Relaxed structures: F-43m InAs(100) on Pnnm RuP2(101)

2 cells of InAs(100) on 1 of RuP2(101), with [001] along [10-1]; the film is strained by −3.2% and −3.6% in the plane and +4.1% along its normal. The learned potential PET-MAD placed the film on the substrate, for up to three pairs of terminations. DFT then relaxed up to 6 Å on each side of the interface, with the rest of the substrate held and the rest of the film rigid, and the same atoms of each slab alone.

The interface (16 As, 16 In, 36 P and 18 Ru atoms), relaxed in r2SCAN+rVV10:
86
Lattice="5.8654 0 0 0 5.8914 0 0 0 60.48" pbc="T T F"
P 4.821 3.719 6.603
P 1.887 5.123 6.598
Ru 2.664 3.01 7.008
Ru 5.599 5.83 7.006
P 3.401 0.756 7.113
P 0.467 2.193 7.115
P 3.39 3.682 9.007
P 0.46 5.158 9.007
Ru 4.109 0.007 9.432
Ru 1.174 2.941 9.433
P 1.914 0.751 9.806
P 4.843 2.196 9.807
P 1.951 3.69 11.504
P 4.884 5.147 11.504
Ru 2.672 0 11.912
Ru 5.605 2.946 11.912
P 0.46 0.744 12.319
P 3.392 2.201 12.319
P 0.528 3.69 14.018
P 3.461 5.147 14.018
Ru 1.249 0 14.426
Ru 4.182 2.946 14.426
P 4.902 0.744 14.834
P 1.97 2.201 14.834
P 4.971 3.69 16.532
P 2.038 5.147 16.532
Ru 5.692 0 16.94
Ru 2.759 2.946 16.94
P 3.479 0.744 17.348
P 0.547 2.201 17.348
P 3.548 3.69 19.047
P 0.615 5.147 19.047
Ru 4.269 0 19.454
Ru 1.336 2.946 19.454
P 2.057 0.744 19.862
P 4.989 2.201 19.862
P 2.125 3.69 21.561
P 5.058 5.147 21.561
Ru 2.846 0 21.969
Ru 5.779 2.946 21.969
P 0.634 0.744 22.376
P 3.566 2.201 22.376
P 0.689 3.706 24.059
P 3.623 5.149 24.083
Ru 1.411 0.002 24.471
Ru 4.363 2.96 24.491
P 5.073 0.747 24.9
P 2.138 2.212 24.853
P 2.115 5.146 26.633
P 5.054 3.724 26.693
Ru 2.866 2.963 26.913
Ru 5.813 0.066 26.985
P 3.539 0.787 27.337
P 0.714 2.224 27.279
As 4.417 5.586 29.094
In 2.902 3.462 29.572
In 0.577 1.228 29.79
As 1.818 5.317 31.248
As 4.657 2.488 31.315
In 3.223 0.955 32.865
In 0.259 3.993 32.874
As 1.726 2.458 34.453
As 4.659 5.404 34.453
In 0.26 0.985 36.038
In 3.192 3.931 36.038
As 4.659 2.458 37.622
As 1.726 5.404 37.622
In 3.192 0.985 39.207
In 0.26 3.931 39.207
As 1.726 2.458 40.791
As 4.659 5.404 40.791
In 0.26 0.985 42.375
In 3.192 3.931 42.375
As 4.659 2.458 43.96
As 1.726 5.404 43.96
In 3.192 0.985 45.544
In 0.26 3.931 45.544
As 1.726 2.458 47.129
As 4.659 5.404 47.129
In 0.243 0.973 48.706
In 3.201 3.952 48.708
As 4.656 2.459 50.312
As 1.724 5.409 50.32
In 2.869 1.314 51.847
In 0.583 3.607 51.843
As 1.723 2.461 53.787

The strained slab of F-43m InAs(100) alone (16 As and 16 In atoms), relaxed in r2SCAN+rVV10:
32
Lattice="5.8654 0 0 0 5.8914 0 0 0 40.32" pbc="T T F"
As 4.593 5.814 7.166
In 5.795 0.999 9.106
In 3.515 4.602 9.098
As 4.657 2.809 10.642
As 1.718 5.744 10.648
In 3.172 1.349 12.239
In 0.256 4.273 12.248
As 1.715 2.812 13.82
As 4.648 5.757 13.82
In 0.249 1.339 15.405
In 3.182 4.284 15.405
As 4.648 2.812 16.989
As 1.715 5.757 16.989
In 3.182 1.339 18.573
In 0.249 4.284 18.573
As 1.715 2.812 20.158
As 4.648 5.757 20.158
In 0.249 1.339 21.742
In 3.182 4.284 21.742
As 4.648 2.812 23.327
As 1.715 5.757 23.327
In 3.182 1.339 24.911
In 0.249 4.284 24.911
As 1.715 2.812 26.495
As 4.648 5.757 26.495
In 0.233 1.327 28.073
In 3.191 4.305 28.075
As 4.646 2.813 29.679
As 1.713 5.762 29.687
In 2.858 1.667 31.214
In 0.572 3.961 31.209
As 1.712 2.815 33.154

The interface (16 As, 16 In, 36 P and 18 Ru atoms), relaxed in r2SCAN+rVV10:
86
Lattice="5.8654 0 0 0 5.8914 0 0 0 60.48" pbc="T T F"
P 4.821 3.719 7.631
P 1.887 5.123 7.625
Ru 2.664 3.01 8.035
Ru 5.599 5.83 8.034
P 3.401 0.756 8.141
P 0.467 2.193 8.142
P 3.39 3.682 10.034
P 0.46 5.158 10.035
Ru 4.109 0.007 10.46
Ru 1.174 2.941 10.46
P 1.914 0.751 10.833
P 4.843 2.196 10.835
P 1.951 3.69 12.531
P 4.884 5.147 12.531
Ru 2.672 0 12.939
Ru 5.605 2.946 12.939
P 0.46 0.744 13.347
P 3.392 2.201 13.347
P 0.528 3.69 15.046
P 3.461 5.147 15.046
Ru 1.249 0 15.453
Ru 4.182 2.946 15.453
P 4.902 0.744 15.861
P 1.97 2.201 15.861
P 4.971 3.69 17.56
P 2.038 5.147 17.56
Ru 5.692 0 17.968
Ru 2.759 2.946 17.968
P 3.479 0.744 18.375
P 0.547 2.201 18.375
P 3.548 3.69 20.074
P 0.615 5.147 20.074
Ru 4.269 0 20.482
Ru 1.336 2.946 20.482
P 2.057 0.744 20.889
P 4.989 2.201 20.889
P 2.125 3.69 22.588
P 5.058 5.147 22.588
Ru 2.846 0 22.996
Ru 5.779 2.946 22.996
P 0.634 0.744 23.404
P 3.566 2.201 23.404
P 0.68 3.699 25.108
P 3.626 5.129 25.089
Ru 4.34 2.945 25.496
Ru 1.418 5.89 25.514
P 5.069 0.735 25.909
P 2.135 2.212 25.918
P 2.171 5.107 27.627
P 5.109 3.698 27.67
Ru 2.927 2.922 28.011
Ru 0.019 5.885 27.992
P 3.652 0.724 28.266
P 0.702 2.213 28.351
In 4.88 1.756 30.36
As 2.664 3.602 30.447
As 0.797 5.345 30.401
In 1.808 1.51 31.924
In 4.709 4.495 32.033
As 3.216 0.063 33.619
As 0.295 2.937 33.614
In 4.689 1.5 35.2
In 1.756 4.446 35.2
As 0.289 0.027 36.785
As 3.222 2.973 36.785
In 1.756 1.5 38.369
In 4.689 4.446 38.369
As 3.222 0.027 39.954
As 0.289 2.973 39.954
In 4.689 1.5 41.538
In 1.756 4.446 41.538
As 0.289 0.027 43.122
As 3.222 2.973 43.122
In 1.756 1.5 44.707
In 4.689 4.446 44.707
As 3.222 0.027 46.291
As 0.289 2.973 46.291
In 4.689 1.5 47.875
In 1.756 4.446 47.875
As 0.297 0.019 49.453
As 3.214 2.98 49.451
In 1.752 1.505 51.057
In 4.684 4.451 51.051
As 3.516 0.324 52.708
As 5.863 2.692 52.706
In 1.756 4.455 52.887

The strained slab of F-43m InAs(100) alone (16 As and 16 In atoms), relaxed in r2SCAN+rVV10:
32
Lattice="5.8654 0 0 0 5.8914 0 0 0 35.84" pbc="T T F"
In 4.739 1.484 6.489
As 2.993 3.232 6.745
As 0.619 5.625 6.744
In 1.807 1.483 8.414
In 4.74 4.429 8.41
As 3.281 0.016 10.004
As 0.334 2.952 10.004
In 4.739 1.485 11.577
In 1.807 4.43 11.577
As 0.34 0.012 13.162
As 3.273 2.958 13.162
In 1.807 1.485 14.746
In 4.739 4.43 14.746
As 3.273 0.012 16.33
As 0.34 2.958 16.33
In 4.739 1.485 17.915
In 1.807 4.43 17.915
As 0.34 0.012 19.499
As 3.273 2.958 19.499
In 1.807 1.485 21.083
In 4.739 4.43 21.083
As 3.273 0.012 22.668
As 0.34 2.958 22.668
In 4.739 1.485 24.252
In 1.807 4.43 24.252
As 0.348 0.004 25.83
As 3.265 2.965 25.828
In 1.803 1.489 27.434
In 4.735 4.436 27.428
As 3.567 0.309 29.085
As 0.048 2.677 29.083
In 1.807 4.44 29.264
